Relaxed structures: Fd-3m Bi2Ir2O7(111) on Im-3m Fe(111)

1 cell of Bi2Ir2O7(111) on 3 of Fe(111), with [1-10] along [1-21]; the film is strained by −4.0% and −4.0% in the plane and +3.6% along its normal. The learned potential PET-MAD placed the film on the substrate, for up to three pairs of terminations. DFT then relaxed up to 6 Å on each side of the interface, with the rest of the substrate held and the rest of the film rigid, and the same atoms of each slab alone.

The strained slab of Fd-3m Bi2Ir2O7(111) alone (8 Bi, 8 Ir and 28 O atoms), relaxed in r2SCAN+rVV10:
44
Lattice="0 6.9932 0 -6.0563 -3.4966 0 0 0 24" pbc="T T F"
O -1.197 -0.253 6.57
O -3.663 1.171 6.57
O -1.192 2.602 6.565
Bi -6.054 1.175 6.879
Ir -3.004 -0.536 7.219
Ir -0.046 1.174 7.215
Ir -3.002 2.881 7.215
O -4.898 -0.831 7.744
O -4.897 3.179 7.746
O -2.313 4.67 7.743
O 0 4.668 8.98
O -2.876 -0.313 9.171
O -0.306 1.171 9.169
O -2.875 2.654 9.169
Bi -5.068 -0.542 10.169
Ir -2.02 1.169 10.172
Bi -5.067 2.885 10.165
Bi -1.978 4.667 10.17
O -4.036 -2.322 10.949
O -1.194 -0.261 11.256
O -3.671 1.17 11.256
O -1.194 2.598 11.256
O -5.215 -0.293 12.698
O -5.215 2.628 12.704
O -1.684 4.663 12.698
Ir -1.012 2.913 13.249
Bi -4.04 -2.329 13.335
Ir -1.011 -0.579 13.253
Ir -4.037 1.167 13.252
O -2.861 -0.288 13.807
O -0.336 1.168 13.802
O -2.861 2.622 13.803
O -4.395 1.168 15.213
O -0.832 3.226 15.208
O -0.828 6.104 15.21
O -4.044 -2.33 15.513
Ir -0.001 4.664 16.279
Bi -3.009 -0.543 16.432
Bi -0.051 1.166 16.426
Bi -3.005 2.875 16.425
O -5.199 -0.326 17.238
O -5.197 2.655 17.241
O -1.722 4.661 17.242
O -2.026 1.169 17.488

The interface (8 Bi, 42 Fe, 8 Ir and 28 O atoms), relaxed in r2SCAN+rVV10:
86
Lattice="0 6.9932 0 -6.0563 -3.4966 0 0 0 38.4" pbc="T T F"
Fe -2.019 -1.165 7.678
Fe -4.037 2.331 7.678
Fe 0 2.331 7.678
Fe -4.037 0 8.502
Fe 0 0 8.502
Fe -2.019 3.497 8.502
Fe -4.037 -2.331 9.326
Fe -2.019 1.165 9.326
Fe 0 4.662 9.326
Fe -2.019 -1.165 10.151
Fe -4.037 2.331 10.151
Fe 0 2.331 10.151
Fe -4.037 0 10.975
Fe 0 0 10.975
Fe -2.019 3.497 10.975
Fe -4.037 -2.331 11.799
Fe -2.019 1.165 11.799
Fe 0 4.662 11.799
Fe -2.019 -1.165 12.623
Fe -4.037 2.331 12.623
Fe 0 2.331 12.623
Fe -4.04 -0.013 13.432
Fe -6.054 3.494 13.441
Fe -2.025 3.49 13.43
Fe -2.025 1.135 14.251
Fe -4.023 4.649 14.291
Fe -0.011 4.664 14.251
Fe -0.016 2.313 15.021
Fe -4.045 2.311 15.07
Fe -2.016 5.811 15.15
Fe -4.058 -0.039 15.901
Fe -6.037 3.482 15.946
Fe -2.023 3.454 15.883
Fe -2.051 1.067 16.759
Fe -0.024 4.653 16.752
Fe -3.973 4.656 16.868
Fe -0.075 2.276 17.373
Fe -3.993 2.303 17.475
Fe -1.97 5.805 17.785
Fe -1.903 3.342 18.278
Fe -4.304 0.074 18.355
Fe -5.893 3.424 18.426
O -4.926 -1.857 18.684
O -1.233 5.934 19.612
O -1.45 2.895 20.044
O -4.836 0.717 20.098
Bi -3.745 2.626 20.395
Ir -0.578 4.434 21.03
Bi -3.657 -1.029 21.236
Bi -0.503 0.928 21.196
O -2.592 0.814 21.662
O -5.851 2.425 22.093
O -2.214 4.541 22.137
O -5.874 -0.497 22.156
O -3.813 -1.07 23.489
O -0.295 0.965 23.488
O -3.785 2.983 23.557
Ir -5.672 -0.779 24.117
Bi -2.68 1.031 24.092
Ir -5.656 2.701 24.089
Ir -2.606 4.452 24.109
O -4.968 0.962 24.692
O -1.46 2.985 24.712
O -1.458 5.936 24.652
O -5.481 -1.096 26.092
O -5.486 3.012 26.09
O -2.989 4.455 26.092
O -2.638 0.955 26.449
Ir -4.653 -2.54 27.183
Bi -1.6 -0.839 27.204
Bi -4.711 0.956 27.206
Bi -1.603 2.752 27.2
O -3.801 -1.066 28.211
O -0.3 0.959 28.208
O -3.802 2.981 28.214
O -0.62 4.45 28.42
O -1.773 -0.54 29.677
O -4.368 0.958 29.676
O -1.77 2.46 29.686
Ir -3.68 -0.845 30.164
Ir -0.551 0.957 30.167
Ir -3.68 2.763 30.169
Bi -0.626 4.452 30.523
O -5.47 -1.126 30.856
O -5.473 3.04 30.855
O -3.023 4.456 30.855

The strained slab of Fd-3m Bi2Ir2O7(111) alone (8 Bi, 8 Ir and 28 O atoms), relaxed in r2SCAN+rVV10:
44
Lattice="0 6.9932 0 -6.0563 -3.4966 0 0 0 25.6" pbc="T T F"
Bi -3.424 1.957 7.237
O -5.069 0.542 7.587
O -1.365 2.675 7.592
O -4.424 3.691 7.726
O -1.498 5.623 7.683
Bi -3.611 -1.309 8.612
Bi -0.5 0.492 8.614
Ir -0.633 4.122 8.66
O -2.75 0.794 9.183
O -5.871 -0.792 9.691
O -5.947 2.076 9.737
O -2.265 4.201 9.736
O -3.852 -1.348 11.05
O -0.343 0.679 11.046
O -3.868 2.734 11.188
Bi -2.759 0.809 11.444
Ir -5.711 -1.068 11.626
Ir -5.737 2.43 11.655
Ir -2.671 4.199 11.655
O -5.027 0.678 12.188
O -1.509 2.712 12.192
O -1.519 5.654 12.162
O -5.536 -1.365 13.615
O -5.541 2.743 13.613
O -3.044 4.186 13.615
O -2.694 0.686 13.972
Bi -4.766 0.687 14.729
Bi -1.659 2.483 14.723
Ir -4.709 4.184 14.706
Bi -1.656 5.886 14.726
O -3.857 -1.335 15.733
O -0.355 0.69 15.731
O -3.857 2.712 15.736
O -0.675 4.181 15.943
O -1.828 -0.809 17.2
O -4.423 0.689 17.198
O -1.826 2.191 17.209
Ir -3.735 -1.114 17.687
Ir -0.607 0.688 17.69
Ir -3.736 2.494 17.692
Bi -0.681 4.183 18.046
O -5.526 -1.395 18.379
O -5.528 2.771 18.378
O -3.079 4.187 18.378
